Relaxed surfaces of CoNi3Mn16Bi8 (P422)

Miller indices refer to the conventional cell with roughly a = 10.4 Å, c = 5.0 Å. A slab's termination, or an adsorbate's site, needn't be the most stable one. Unless it was free, the lattice is the bulk crystal's, which may come from another functional.

A (210) slab (24 Bi, 3 Co, 48 Mn and 9 Ni atoms, net moment 198 μB), relaxed in r2SCAN with the first 56 atoms held:
84
Lattice="4.9738 0 0 0 23.2275 0 0 0 32.177" pbc="T T F"
Mn 1.243 4.465 11.544
Mn 3.744 18.705 11.466
Ni 0 2.323 11.671
Ni 2.487 2.323 11.671
Mn 1.243 0.181 11.797
Mn 3.744 9.168 11.875
Bi 3.723 21.565 12.015
Bi 3.723 15.915 12.331
Mn 1.23 10.66 12.373
Mn 1.23 7.67 12.624
Mn 3.731 3.961 13.057
Mn 3.731 0.936 13.309
Bi 1.251 18.926 13.335
Bi 1.251 13.278 13.649
Mn 1.243 2.449 13.813
Mn 3.744 11.409 13.871
Co 0 9.291 13.994
Ni 2.487 9.291 13.994
Mn 3.744 7.173 14.116
Mn 1.243 16.133 14.174
Bi 1.251 5.304 14.338
Mn 3.731 17.646 14.678
Bi 1.251 22.883 14.652
Mn 3.731 14.621 14.93
Mn 1.23 10.912 15.363
Mn 1.23 7.922 15.614
Bi 3.723 2.667 15.656
Bi 3.723 20.244 15.972
Mn 3.744 9.414 16.112
Mn 1.243 18.401 16.19
Ni 0 16.259 16.316
Ni 2.487 16.259 16.316
Mn 1.243 14.117 16.443
Mn 3.744 23.105 16.521
Bi 3.723 12.274 16.661
Mn 1.23 1.369 17.018
Bi 3.723 6.624 16.977
Mn 1.23 21.607 17.27
Mn 3.731 17.897 17.703
Bi 1.251 9.635 17.98
Mn 3.731 14.873 17.954
Bi 1.251 3.987 18.295
Mn 3.744 2.118 18.516
Mn 1.243 16.386 18.458
Co 0 0 18.639
Ni 2.487 0 18.639
Mn 1.243 6.842 18.82
Mn 3.744 21.109 18.762
Bi 1.251 19.241 18.983
Mn 3.731 8.355 19.324
Bi 1.251 13.592 19.298
Mn 3.731 5.33 19.575
Mn 1.23 1.621 20.008
Bi 3.723 16.604 20.301
Mn 1.23 21.858 20.26
Bi 3.723 10.953 20.617
Mn 3.751 18.529 7.297
Bi 4.062 2.393 7.683
Mn 1.251 20.051 7.834
Mn 1.247 17.049 8.027
Bi 0.96 4.77 8.54
Bi 1.302 22.67 8.805
Mn 3.762 20.802 9.25
Co 0.015 18.614 9.324
Ni 2.499 18.619 9.339
Mn 1.296 2.202 9.566
Mn 3.753 16.55 9.572
Mn 3.695 3.749 10.094
Mn 3.769 0.763 10.189
Mn 1.246 20.273 10.743
Mn 1.238 17.236 11.015
Bi 3.667 6.391 11.187
Mn 3.739 0.219 20.68
Mn 1.235 9.118 20.748
Ni 2.479 6.948 20.899
Ni 4.968 6.948 20.898
Mn 1.241 4.809 21.174
Bi 3.718 2.94 21.49
Mn 3.712 8.639 22.216
Mn 3.727 5.639 22.596
Mn 1.224 7.211 22.991
Bi 1.195 9.97 23.447
Bi 1.264 4.72 24.108
Bi 3.684 7.499 24.772

A (201) slab (24 Bi, 3 Co, 48 Mn and 9 Ni atoms, net moment 196.8 μB), relaxed in r2SCAN with the first 36 atoms held:
84
Lattice="10.3877 0 0 0 14.3825 0 0 0 26.7884" pbc="T T F"
Mn 7.166 1.159 11.019
Mn 8.438 8.336 11.015
Mn 0.837 4.621 11.165
Mn 4.349 11.787 11.172
Mn 6.039 3.694 12.036
Mn 9.55 10.877 12.061
Mn 1.949 7.126 12.173
Mn 3.221 14.321 12.188
Bi 8.912 3.328 12.375
Bi 6.668 10.52 12.374
Ni 5.194 1.409 12.502
Ni 0 8.6 12.502
Bi 6.668 6.68 12.63
Bi 8.912 13.872 12.629
Mn 3.221 2.879 12.816
Mn 1.949 10.074 12.83
Mn 9.55 6.323 12.942
Mn 6.039 13.507 12.968
Mn 4.349 5.413 13.832
Mn 0.837 12.579 13.838
Mn 7.166 1.659 13.984
Mn 8.438 8.865 13.989
Bi 1.475 5.059 14.182
Bi 3.72 12.251 14.181
Ni 5.194 3.129 14.298
Co 0 10.32 14.298
Bi 1.475 1.199 14.414
Bi 3.72 8.389 14.415
Mn 7.166 4.599 14.611
Mn 8.438 11.776 14.607
Mn 4.349 0.844 14.764
Mn 0.837 8.062 14.758
Mn 6.039 7.134 15.628
Mn 9.55 14.317 15.653
Mn 3.221 3.379 15.78
Mn 1.949 10.566 15.765
Bi 3.589 1.64 7.424
Mn 5.908 0.425 8.491
Mn 9.515 7.406 8.538
Bi 8.688 0.072 8.694
Mn 1.986 3.559 8.715
Mn 3.226 10.967 8.722
Ni 10.386 4.951 8.936
Bi 8.788 10.274 8.91
Ni 5.162 12.281 8.983
Bi 6.754 3.392 9.061
Mn 1.845 6.522 9.245
Mn 3.262 13.88 9.229
Mn 9.518 2.685 9.5
Mn 6.033 10.07 9.524
Mn 4.364 2.028 10.258
Bi 3.634 8.675 10.276
Mn 0.786 9.162 10.254
Mn 7.246 12.644 10.359
Mn 8.397 5.334 10.465
Bi 1.485 1.554 10.648
Co 10.323 6.846 10.667
Bi 1.412 12.159 10.68
Ni 5.213 14.078 10.719
Bi 3.742 4.966 10.754
Bi 6.648 13.939 16.043
Bi 8.911 2.996 16.141
Ni 5.176 4.839 16.082
Bi 8.971 6.75 16.107
Ni 0.062 12.089 16.125
Mn 3.145 6.279 16.444
Mn 1.949 13.605 16.355
Mn 6.022 2.505 16.538
Mn 9.601 9.729 16.53
Bi 6.768 10.264 16.551
Mn 0.867 1.857 17.247
Mn 4.362 8.854 17.266
Mn 7.123 5.038 17.577
Mn 8.581 12.437 17.58
Bi 3.618 1.136 17.745
Ni 5.229 6.64 17.815
Bi 1.604 8.641 17.891
Mn 8.391 0.968 18.007
Co 0.053 13.955 17.977
Bi 1.704 4.459 18.104
Mn 7.166 7.951 18.078
Mn 4.486 4.118 18.313
Mn 0.853 11.485 18.283
Bi 6.809 2.864 19.357
